Relaxed structures from a DFT study of Ti at the coincidence interface of Cu(001) with TiN(001)

They can include metastable forms and reference structures, such as a clean host or a free molecule. Learned potentials proposed many of the starting structures, and made any amorphous part.

A periodic cell (Cu104N36Ti37), relaxed in r2SCAN with the first 31 atoms held:
177
Lattice="-7.5849 5.0566 0 -5.0566 -7.5849 0 3.7924 -2.5283 23.6599" pbc="T T T"
Ti -2.956 -7.203 19.231
Ti -5.434 -5.484 19.231
N -3.381 -5.057 19.236
Ti -1.305 -4.626 19.229
Ti -8.009 -3.838 19.235
Ti -3.754 -2.96 19.229
N -1.678 -2.529 19.236
Ti 0.374 -2.102 19.231
N 2.525 -1.682 19.234
Ti -2.104 -0.383 19.231
N -0.001 -0.001 19.191
Ti -4.635 1.309 19.235
N -2.529 1.681 19.234
N -0.866 -6.723 19.313
N 0.861 -4.191 19.315
N -5.921 -3.395 19.315
Ti -6.322 -1.265 19.269
N -4.193 -0.863 19.313
Cu -1.182 -6.408 21.412
Cu 1.172 -3.877 21.412
Cu -6.232 -3.709 21.412
Cu -3.877 -1.178 21.412
Cu -6.346 -6.317 21.674
Cu -3.788 -6.297 21.678
Cu -1.272 -1.289 21.678
Cu 1.286 -1.269 21.674
Cu -1.25 -8.886 21.751
Cu -3.756 -3.778 21.751
Cu -1.303 -3.808 21.751
Cu -3.809 1.3 21.751
Cu -6.322 -1.265 21.855
Cu -5.079 -6.319 1.538
Cu -10.129 -3.79 1.529
Cu -7.603 -3.783 1.531
Cu -7.597 -1.271 1.546
Cu -5.07 -1.246 1.545
Cu -5.064 1.266 1.53
Cu -2.539 1.275 1.531
Cu -7.589 3.801 1.538
Cu -5.06 -3.797 1.555
Cu -2.541 -3.787 1.55
Cu -10.114 -1.25 1.556
Cu -2.553 -1.266 1.556
Cu -7.605 1.279 1.556
Cu -3.81 -5.053 3.337
Cu -6.348 -5.048 3.314
Cu -11.392 -2.521 3.318
Cu -8.873 -2.533 3.334
Cu -6.338 -2.52 3.323
Cu -3.814 -2.514 3.341
Cu -1.281 -2.514 3.339
Cu -8.861 0.006 3.343
Cu -6.336 0.013 3.326
Cu -3.804 0.023 3.335
Cu -1.288 0.005 3.324
Cu -6.332 2.536 3.318
Cu -3.815 2.538 3.313
Cu -5.098 -6.306 5.089
Cu -10.133 -3.809 5.124
Cu -7.613 -3.801 5.11
Cu -5.107 -3.787 5.101
Cu -2.555 -3.782 5.107
Cu -10.149 -1.278 5.116
Cu -7.599 -1.268 5.1
Cu -0.002 -1.252 5.1
Cu -5.082 -1.236 5.105
Cu -2.548 -1.23 5.127
Cu -7.58 1.283 5.11
Cu -5.074 1.297 5.12
Cu -2.559 1.31 5.115
Cu -3.847 -2.519 6.846
Cu -8.864 0.004 6.826
Cu -3.837 -7.623 6.883
Cu -3.898 -5.069 6.865
Cu -8.864 -2.57 6.874
Cu -6.348 -2.534 6.886
Cu -1.237 -2.491 6.85
Cu -6.341 0.027 6.895
Cu -3.83 0.08 6.888
Cu -1.276 0.094 6.864
Cu -6.388 -5.033 6.979
Cu -6.305 2.535 6.981
Cu -3.811 2.541 7.007
Cu -2.571 -6.383 8.476
Cu -2.576 -3.784 8.471
Cu -2.533 -1.146 8.461
Cu -5.085 -1.339 8.621
Cu -7.615 -1.175 8.622
Cu -5.141 -6.306 8.739
Cu -7.608 -3.684 8.706
Cu -0.016 -1.226 8.675
Cu -5.092 1.223 8.738
Cu -7.685 1.299 8.735
Cu -5.063 -3.827 8.824
Cu -10.078 -3.911 9.055
Cu -2.629 1.479 9.186
Cu -1.773 -2.461 10.241
Cu -3.359 -5.098 10.269
Cu -6.398 -2.459 10.431
Cu -8.959 -2.029 10.392
Cu -3.742 -0.526 10.379
Cu -6.318 -0.017 10.403
Cu -3.834 -7.45 10.5
Cu -1.275 -0.117 10.562
Ti 0.623 -2.358 10.916
Cu -5.699 -5.246 10.951
Cu -1.067 -4.653 11.009
Cu -8.029 -4.173 11.037
Cu -4.064 -2.917 10.994
Cu -4.593 1.586 11.101
Ti -1.739 -2.488 12.941
N 0.452 -2.146 12.887
Ti -5.046 -7.552 12.973
N -2.937 -7.152 13.011
N -5.484 -5.479 12.976
Ti -3.346 -5.113 12.958
N -1.256 -4.664 12.998
Ti -10.076 -4.098 13.008
N -8.012 -3.801 13.008
Ti -5.918 -3.349 13.028
N -3.792 -2.948 12.979
Ti -8.385 -1.685 12.996
N -6.313 -1.278 13.022
Ti -4.239 -0.854 12.999
N -2.096 -0.42 12.995
Ti -6.709 0.744 13.037
N -4.598 1.236 13.036
Ti -2.506 1.595 13.012
N -3.366 -5.058 15.023
N -1.677 -2.534 15.015
Ti 0.425 -2.115 14.983
N 0.007 -0.01 15.022
N -2.519 1.679 15.042
N -5.057 3.372 15.042
Ti -2.942 -7.154 15.097
Ti -5.467 -5.481 15.067
Ti -1.265 -4.629 15.07
Ti -8.005 -3.806 15.081
N -5.894 -3.379 15.062
Ti -3.782 -2.961 15.07
N -8.42 -1.689 15.061
Ti -6.315 -1.271 15.128
N -4.21 -0.855 15.059
Ti -2.104 -0.438 15.091
N -6.738 0.84 15.074
Ti -4.632 1.271 15.072
N -2.946 -7.167 17.197
Ti -0.834 -6.742 17.193
N -5.472 -5.481 17.186
Ti -3.363 -5.068 17.162
N -1.262 -4.637 17.19
Ti 0.844 -4.218 17.18
N -8.003 -3.794 17.2
Ti -5.897 -3.368 17.183
N -3.789 -2.953 17.191
Ti -1.686 -2.521 17.155
N 0.42 -2.112 17.177
Ti 2.522 -1.681 17.158
N -6.32 -1.266 17.239
Ti -4.217 -0.848 17.191
N -2.107 -0.425 17.194
Ti 0.001 -0.008 17.154
N -4.636 1.261 17.198
Ti -2.523 1.672 17.161
Cu -2.519 -7.558 23.389
Cu -0.003 -7.608 23.427
Cu -2.513 -5.083 23.434
Cu -0.033 -5.058 23.427
Cu -7.558 -5.031 23.428
Cu -5.088 -5.038 23.39
Cu -5.038 -2.522 23.429
Cu -2.559 -2.495 23.432
Cu 0.016 -2.541 23.391
Cu 2.487 -2.549 23.429
Cu -5.069 0.028 23.428
Cu -2.552 -0.023 23.392
Cu -0.007 0.002 23.414

A periodic cell (Cu104N36Ti37), relaxed in r2SCAN with the first 31 atoms held:
177
Lattice="-7.5849 5.0566 0 -5.0566 -7.5849 0 3.7924 -2.5283 23.6599" pbc="T T T"
Ti -2.956 -7.203 19.231
Ti -5.434 -5.484 19.231
N -3.381 -5.057 19.236
Ti -1.305 -4.626 19.229
Ti -8.009 -3.838 19.235
Ti -3.754 -2.96 19.229
N -1.678 -2.529 19.236
Ti 0.374 -2.102 19.231
N 2.525 -1.682 19.234
Ti -2.104 -0.383 19.231
N -0.001 -0.001 19.191
Ti -4.635 1.309 19.235
N -2.529 1.681 19.234
N -0.866 -6.723 19.313
N 0.861 -4.191 19.315
N -5.921 -3.395 19.315
Ti -6.322 -1.265 19.269
N -4.193 -0.863 19.313
Cu -1.182 -6.408 21.412
Cu 1.172 -3.877 21.412
Cu -6.232 -3.709 21.412
Cu -3.877 -1.178 21.412
Cu -6.346 -6.317 21.674
Cu -3.788 -6.297 21.678
Cu -1.272 -1.289 21.678
Cu 1.286 -1.269 21.674
Cu -1.25 -8.886 21.751
Cu -3.756 -3.778 21.751
Cu -1.303 -3.808 21.751
Cu -3.809 1.3 21.751
Cu -6.322 -1.265 21.855
Cu -5.07 -6.34 1.545
Cu -10.118 -3.809 1.536
Cu -7.592 -3.8 1.537
Cu -5.061 -1.267 1.548
Cu -5.054 1.247 1.536
Cu -2.529 1.256 1.536
Cu -7.578 3.785 1.546
Cu -5.05 -3.815 1.558
Cu -2.53 -3.805 1.553
Cu -10.104 -1.27 1.562
Cu -7.585 -1.289 1.55
Cu -2.543 -1.283 1.559
Cu -7.593 1.26 1.56
Cu -6.33 -5.076 3.323
Cu -3.795 -5.078 3.343
Cu -8.857 -2.556 3.34
Cu -6.317 -2.55 3.332
Cu -11.377 -2.544 3.334
Cu -1.271 -2.538 3.342
Cu -8.845 -0.017 3.346
Cu -6.32 -0.017 3.337
Cu -3.791 -0.014 3.337
Cu -1.275 -0.023 3.337
Cu -6.318 2.509 3.322
Cu -3.796 2.508 3.321
Cu -3.796 -2.544 3.35
Cu -5.08 -6.342 5.105
Cu -10.118 -3.845 5.123
Cu -7.591 -3.84 5.11
Cu -5.075 -3.827 5.119
Cu -2.526 -3.812 5.127
Cu -10.124 -1.297 5.129
Cu -7.577 -1.296 5.104
Cu -5.052 -1.279 5.124
Cu 0.007 -1.292 5.106
Cu -7.567 1.258 5.112
Cu -5.054 1.258 5.12
Cu -2.544 1.256 5.121
Cu -2.525 -1.276 5.153
Cu -3.824 -7.674 6.873
Cu -3.85 -5.114 6.887
Cu -8.841 -2.601 6.85
Cu -6.324 -2.57 6.883
Cu -3.803 -2.581 6.89
Cu -1.195 -2.535 6.908
Cu -8.825 -0.013 6.859
Cu -6.319 -0.006 6.892
Cu -3.803 0.025 6.9
Cu -1.254 0.032 6.906
Cu -6.38 -5.096 6.951
Cu -6.281 2.495 6.987
Cu -3.809 2.501 7.007
Cu -2.54 -6.482 8.465
Cu -2.521 -1.211 8.509
Cu -2.513 -3.844 8.572
Cu -5.064 -1.396 8.647
Cu -7.585 -1.198 8.628
Cu -5.081 -3.911 8.738
Cu -7.621 -3.706 8.675
Cu 0.075 -1.26 8.74
Cu -5.059 1.128 8.73
Cu -5.1 -6.372 8.752
Cu -7.576 1.283 8.819
Cu -2.59 1.469 9.106
Cu -10.023 -4.048 9.198
Cu -1.545 -2.402 10.247
Cu -3.401 -5.262 10.255
Cu -6.378 -2.559 10.397
Cu -8.933 -2.02 10.401
Cu -3.715 -0.424 10.376
Cu -6.297 -0.116 10.475
Cu -3.809 -7.581 10.554
Cu -1.277 -0.057 10.552
Cu -5.717 -5.2 10.948
Ti -3.877 -2.915 10.895
Cu 0.726 -2.403 10.937
Cu -1.134 -4.644 10.987
Cu -8.055 -4.176 11.035
Cu -4.634 1.632 11.071
Ti -3.354 -5.144 12.949
N -3.804 -2.934 12.871
Ti -5.064 -7.571 12.999
N -2.961 -7.163 12.971
N -5.497 -5.473 12.982
N -1.245 -4.64 12.995
Ti -10.126 -4.131 13.015
N -8.012 -3.786 13.004
Ti -5.971 -3.34 13.02
Ti -1.625 -2.459 12.962
N 0.433 -2.112 12.972
Ti -8.376 -1.663 12.989
N -6.331 -1.242 13.027
Ti -4.279 -0.787 12.998
N -2.079 -0.399 12.994
Ti -6.747 0.82 13.031
N -4.622 1.267 13.022
Ti -2.503 1.615 13.009
N -5.054 -7.579 15.03
N -7.582 -5.895 15.041
N -3.371 -5.044 15.017
N -10.116 -4.205 15.039
Ti -3.789 -2.945 14.985
N -1.692 -2.523 15.02
Ti -2.94 -7.146 15.089
Ti -5.469 -5.46 15.065
Ti -1.283 -4.625 15.071
Ti -8.011 -3.793 15.076
N -5.897 -3.365 15.063
Ti 0.421 -2.103 15.073
N -8.428 -1.678 15.056
Ti -6.32 -1.262 15.123
N -4.217 -0.843 15.057
Ti -2.12 -0.429 15.089
N -6.743 0.851 15.068
Ti -4.631 1.276 15.076
Ti -2.535 -9.26 17.157
N -2.949 -7.159 17.193
Ti -0.836 -6.738 17.19
N -5.476 -5.473 17.185
Ti -3.368 -5.056 17.153
N -1.265 -4.631 17.188
Ti 0.838 -4.219 17.187
N -8.003 -3.79 17.199
Ti -5.899 -3.361 17.178
N -3.796 -2.947 17.182
Ti -1.694 -2.518 17.151
N 0.414 -2.107 17.188
N -6.322 -1.261 17.237
Ti -4.22 -0.848 17.181
N -2.11 -0.418 17.193
Ti -0.002 0.003 17.157
N -4.639 1.265 17.201
Ti -2.522 1.68 17.161
Cu -2.514 -7.568 23.395
Cu 0.002 -7.618 23.431
Cu -2.508 -5.094 23.433
Cu -0.028 -5.067 23.432
Cu -7.554 -5.04 23.432
Cu -5.082 -5.048 23.394
Cu 2.492 -2.559 23.43
Cu -5.035 -2.532 23.431
Cu -2.553 -2.505 23.435
Cu 0.022 -2.55 23.393
Cu -5.06 0.017 23.432
Cu -2.547 -0.032 23.393
Cu -0.002 -0.007 23.417

A periodic cell (Cu104N36Ti37), relaxed in r2SCAN with the first 31 atoms held:
177
Lattice="-7.5849 5.0566 0 -5.0566 -7.5849 0 3.7924 -2.5283 23.6599" pbc="T T T"
Ti -2.956 -7.203 19.231
Ti -5.434 -5.484 19.231
N -3.381 -5.057 19.236
Ti -1.305 -4.626 19.229
Ti -8.009 -3.838 19.235
Ti -3.754 -2.96 19.229
N -1.678 -2.529 19.236
Ti 0.374 -2.102 19.231
N 2.525 -1.682 19.234
Ti -2.104 -0.383 19.231
N -0.001 -0.001 19.191
Ti -4.635 1.309 19.235
N -2.529 1.681 19.234
N -0.866 -6.723 19.313
N 0.861 -4.191 19.315
N -5.921 -3.395 19.315
Ti -6.322 -1.265 19.269
N -4.193 -0.863 19.313
Cu -1.182 -6.408 21.412
Cu 1.172 -3.877 21.412
Cu -6.232 -3.709 21.412
Cu -3.877 -1.178 21.412
Cu -6.346 -6.317 21.674
Cu -3.788 -6.297 21.678
Cu -1.272 -1.289 21.678
Cu 1.286 -1.269 21.674
Cu -1.25 -8.886 21.751
Cu -3.756 -3.778 21.751
Cu -1.303 -3.808 21.751
Cu -3.809 1.3 21.751
Cu -6.322 -1.265 21.855
Cu -5.061 -6.335 1.543
Cu -10.112 -3.805 1.538
Cu -7.589 -3.795 1.532
Cu -5.046 1.254 1.533
Cu -2.522 1.261 1.535
Cu -7.566 3.786 1.536
Cu -5.045 -3.813 1.557
Cu -2.525 -3.804 1.55
Cu -10.099 -1.268 1.555
Cu -7.583 -1.285 1.551
Cu -5.055 -1.262 1.551
Cu -2.535 -1.28 1.558
Cu -7.589 1.265 1.56
Cu -6.321 -5.066 3.316
Cu -3.783 -5.08 3.344
Cu -8.854 -2.552 3.346
Cu -11.364 -2.538 3.337
Cu -6.321 -2.546 3.33
Cu -3.788 -2.543 3.339
Cu -1.255 -2.535 3.337
Cu -8.844 -0.019 3.342
Cu -6.314 -0.007 3.328
Cu -3.78 -0.001 3.334
Cu -1.255 -0.019 3.321
Cu -6.304 2.519 3.324
Cu -3.784 2.519 3.324
Cu -5.064 -6.333 5.105
Cu -10.103 -3.833 5.145
Cu -7.583 -3.831 5.122
Cu -5.067 -3.824 5.106
Cu -2.517 -3.807 5.114
Cu -7.581 -1.287 5.108
Cu -5.052 -1.28 5.092
Cu -2.505 -1.269 5.12
Cu 0.028 -1.28 5.104
Cu -7.561 1.26 5.104
Cu -5.042 1.271 5.109
Cu -2.507 1.268 5.109
Cu -10.117 -1.299 5.15
Cu -3.793 0.003 6.83
Cu -3.814 -7.671 6.921
Cu -3.847 -5.09 6.89
Cu -8.829 -2.604 6.902
Cu -6.302 -2.561 6.872
Cu -3.79 -2.566 6.861
Cu -1.19 -2.506 6.891
Cu -8.822 0.011 6.862
Cu -6.309 -0.007 6.871
Cu -1.236 0.055 6.889
Cu -6.339 -5.064 6.987
Cu -6.277 2.491 6.988
Cu -3.757 2.473 7.007
Cu -2.542 -6.406 8.491
Cu -2.486 -3.793 8.54
Cu -2.533 -1.141 8.487
Cu -5.056 -1.428 8.632
Cu -7.562 -1.167 8.609
Cu -7.516 -3.684 8.707
Cu -5.008 1.035 8.682
Cu -5.108 -6.347 8.777
Cu -4.988 -3.878 8.82
Cu -0.008 -1.239 8.766
Cu -7.552 1.334 8.848
Ti -10.025 -4.06 9.132
Cu -2.629 1.529 9.263
Cu -3.349 -5.145 10.277
Cu -1.693 -2.406 10.272
Cu -6.334 -2.508 10.443
Cu -8.874 -1.976 10.38
Cu -3.739 -0.509 10.397
Cu -6.295 -0.081 10.441
Cu -3.776 -7.464 10.589
Cu -1.268 -0.065 10.569
Cu -5.691 -5.21 10.96
Cu -1.064 -4.615 10.994
Cu -3.975 -2.928 10.994
Cu 0.637 -2.273 10.985
Cu -8.055 -4.127 11.069
Cu -4.663 1.641 11.052
N -2.972 -7.151 12.986
N -5.494 -5.46 12.987
Ti -3.373 -5.093 12.966
N -1.262 -4.634 12.985
Ti -10.131 -4.119 12.963
N -8.007 -3.785 13.024
Ti -5.918 -3.342 13.028
N -3.806 -2.938 12.991
Ti -1.697 -2.484 12.962
N 0.414 -2.11 12.997
Ti -8.38 -1.673 12.971
N -6.324 -1.26 13.024
Ti -4.269 -0.844 12.984
N -2.098 -0.413 12.978
Ti -0.01 0.008 12.995
Ti -6.733 0.823 13.017
N -4.631 1.259 13.013
Ti -2.52 1.614 12.994
N -3.374 -5.054 15.021
N -10.12 -4.206 15.03
N -1.69 -2.525 15.021
N -8.43 -1.678 15.048
N -0.007 0.004 15.026
N -2.531 1.685 15.031
Ti -2.943 -7.154 15.085
Ti -5.482 -5.466 15.069
Ti -1.278 -4.628 15.067
Ti -8.023 -3.796 15.069
N -5.905 -3.369 15.065
Ti -3.79 -2.95 15.074
Ti 0.422 -2.108 15.065
Ti -6.323 -1.261 15.12
N -4.221 -0.841 15.052
Ti -2.124 -0.431 15.085
N -6.746 0.846 15.057
Ti -4.637 1.281 15.066
Ti -2.536 -9.261 17.165
N -2.95 -7.164 17.193
Ti -0.84 -6.739 17.19
N -5.478 -5.476 17.186
Ti -3.368 -5.065 17.157
N -1.264 -4.633 17.19
Ti 0.842 -4.218 17.186
N -8.007 -3.791 17.196
Ti -5.901 -3.363 17.185
N -3.796 -2.95 17.191
Ti -1.695 -2.518 17.159
N 0.415 -2.107 17.184
N -6.325 -1.262 17.238
Ti -4.221 -0.843 17.187
N -2.112 -0.419 17.194
Ti -0.002 0 17.157
N -4.641 1.266 17.195
Ti -2.53 1.677 17.161
Cu -2.512 -7.565 23.392
Cu 0.005 -7.616 23.428
Cu -2.504 -5.091 23.434
Cu -0.025 -5.064 23.43
Cu -7.55 -5.04 23.429
Cu -5.079 -5.046 23.393
Cu 2.495 -2.556 23.429
Cu -5.03 -2.53 23.429
Cu -2.55 -2.504 23.437
Cu 0.024 -2.548 23.393
Cu -5.058 0.019 23.431
Cu -2.542 -0.031 23.39
Cu 0.001 -0.003 23.417

A periodic cell (Cu104N36Ti37), relaxed in r2SCAN with the first 31 atoms held:
177
Lattice="-7.5849 5.0566 0 -5.0566 -7.5849 0 3.7924 -2.5283 23.6599" pbc="T T T"
Ti -2.956 -7.203 19.231
Ti -5.434 -5.484 19.231
N -3.381 -5.057 19.236
Ti -1.305 -4.626 19.229
Ti -8.009 -3.838 19.235
Ti -3.754 -2.96 19.229
N -1.678 -2.529 19.236
Ti 0.374 -2.102 19.231
N 2.525 -1.682 19.234
Ti -2.104 -0.383 19.231
N -0.001 -0.001 19.191
Ti -4.635 1.309 19.235
N -2.529 1.681 19.234
N -0.866 -6.723 19.313
N 0.861 -4.191 19.315
N -5.921 -3.395 19.315
Ti -6.322 -1.265 19.269
N -4.193 -0.863 19.313
Cu -1.182 -6.408 21.412
Cu 1.172 -3.877 21.412
Cu -6.232 -3.709 21.412
Cu -3.877 -1.178 21.412
Cu -6.346 -6.317 21.674
Cu -3.788 -6.297 21.678
Cu -1.272 -1.289 21.678
Cu 1.286 -1.269 21.674
Cu -1.25 -8.886 21.751
Cu -3.756 -3.778 21.751
Cu -1.303 -3.808 21.751
Cu -3.809 1.3 21.751
Cu -6.322 -1.265 21.855
Cu -5.11 -6.331 1.537
Cu -10.158 -3.803 1.533
Cu -7.632 -3.791 1.534
Cu -7.625 -1.279 1.55
Cu -5.101 -1.257 1.549
Cu -5.095 1.254 1.533
Cu -2.57 1.262 1.531
Cu -7.618 3.792 1.543
Cu -5.092 -3.807 1.557
Cu -2.572 -3.798 1.554
Cu -10.145 -1.261 1.56
Cu -2.584 -1.279 1.555
Cu -7.634 1.27 1.558
Cu -6.392 -5.07 3.314
Cu -3.859 -5.074 3.342
Cu -11.44 -2.531 3.328
Cu -8.921 -2.545 3.333
Cu -6.382 -2.536 3.332
Cu -3.859 -2.532 3.346
Cu -1.327 -2.525 3.34
Cu -8.909 -0.007 3.343
Cu -6.38 0 3.336
Cu -3.845 0.002 3.335
Cu -1.332 -0.012 3.327
Cu -6.373 2.524 3.324
Cu -3.856 2.517 3.318
Cu -5.165 -6.339 5.113
Cu -10.195 -3.816 5.122
Cu -7.68 -3.83 5.1
Cu -5.166 -3.825 5.099
Cu -2.609 -3.805 5.11
Cu -10.214 -1.291 5.134
Cu -7.672 -1.281 5.098
Cu -5.138 -1.259 5.114
Cu -2.598 -1.254 5.135
Cu -0.064 -1.269 5.112
Cu -7.645 1.277 5.105
Cu -5.119 1.278 5.119
Cu -2.604 1.278 5.131
Cu -6.452 -2.578 6.848
Cu -3.914 -2.571 6.835
Cu -8.931 -0.004 6.848
Cu -3.923 -7.659 6.915
Cu -3.973 -5.102 6.883
Cu -8.942 -2.58 6.875
Cu -1.301 -2.51 6.877
Cu -6.434 0.021 6.868
Cu -3.879 0.042 6.883
Cu -1.353 0.047 6.933
Cu -6.461 -5.057 6.995
Cu -6.363 2.527 6.964
Cu -3.877 2.539 7
Cu -2.65 -6.436 8.49
Cu -2.648 -3.828 8.487
Cu -5.239 -1.369 8.491
Cu -2.645 -1.221 8.523
Cu -7.683 -3.65 8.72
Cu -7.721 -1.154 8.672
Cu -5.131 1.176 8.676
Cu -7.691 1.313 8.738
Cu -5.253 -6.34 8.768
Cu -0.104 -1.268 8.765
Cu -5.146 -3.848 8.86
Cu -10.16 -3.996 9.123
Cu -2.708 1.488 9.16
Cu -1.698 -2.602 10.23
Cu -3.433 -5.169 10.272
Cu -4.072 -0.578 10.301
Cu -9.056 -2.12 10.413
Cu -6.407 0.083 10.39
Cu -3.99 -7.504 10.48
Cu -6.378 -2.36 10.46
Ti -1.68 -0.242 10.882
Cu -5.714 -5.351 11.004
Cu -1.132 -4.796 10.987
Cu -7.951 -4.16 11.041
Cu -3.987 -2.929 10.985
Cu 0.622 -2.345 10.95
Cu -4.574 1.628 11.038
Ti -1.647 -2.572 12.946
Ti -4.261 -0.85 12.94
N -2.024 -0.399 12.861
Ti -4.934 -7.561 13.016
N -2.913 -7.171 12.998
Ti -7.581 -5.882 13.044
N -5.443 -5.448 13.005
Ti -3.342 -5.071 12.963
N -1.226 -4.641 12.979
Ti -10.092 -4.161 13.006
N -7.977 -3.805 13.016
Ti -5.872 -3.347 13.025
N -3.772 -2.95 12.987
N 0.48 -2.129 12.986
Ti -8.361 -1.698 13.002
N -6.293 -1.27 13.022
Ti -6.689 0.819 13.006
N -4.6 1.273 13.02
N -5.035 -7.587 15.044
N -3.343 -5.053 15.024
N -10.091 -4.214 15.04
N -1.663 -2.526 15.014
N -4.184 -0.844 15.035
Ti -2.077 -0.434 14.982
Ti -2.92 -7.152 15.096
N -7.563 -5.901 15.052
Ti -5.452 -5.476 15.077
Ti -1.245 -4.636 15.072
Ti -7.987 -3.788 15.093
N -5.876 -3.368 15.066
Ti -3.762 -2.937 15.07
Ti 0.435 -2.113 15.067
N -8.401 -1.682 15.058
Ti -6.293 -1.261 15.117
N -6.721 0.839 15.058
Ti -4.616 1.253 15.083
Ti -2.527 -9.268 17.163
N -2.938 -7.163 17.198
Ti -0.826 -6.738 17.188
N -5.464 -5.474 17.188
Ti -3.356 -5.061 17.163
N -1.253 -4.632 17.191
Ti 0.854 -4.219 17.188
N -7.994 -3.792 17.204
Ti -5.885 -3.363 17.188
N -3.782 -2.948 17.188
Ti -1.682 -2.517 17.154
N 0.425 -2.11 17.183
N -6.307 -1.263 17.234
Ti -4.206 -0.845 17.188
N -2.1 -0.42 17.174
Ti 0.005 -0.002 17.153
N -4.628 1.263 17.198
Ti -2.517 1.676 17.155
Cu -2.534 -7.563 23.391
Cu -0.018 -7.611 23.43
Cu -2.529 -5.088 23.436
Cu -0.05 -5.067 23.428
Cu -7.572 -5.038 23.432
Cu -5.101 -5.043 23.391
Cu 2.471 -2.557 23.427
Cu -5.055 -2.531 23.431
Cu -2.575 -2.499 23.431
Cu 0.001 -2.545 23.394
Cu -5.082 0.024 23.43
Cu -2.566 -0.028 23.391
Cu -0.022 -0.002 23.416
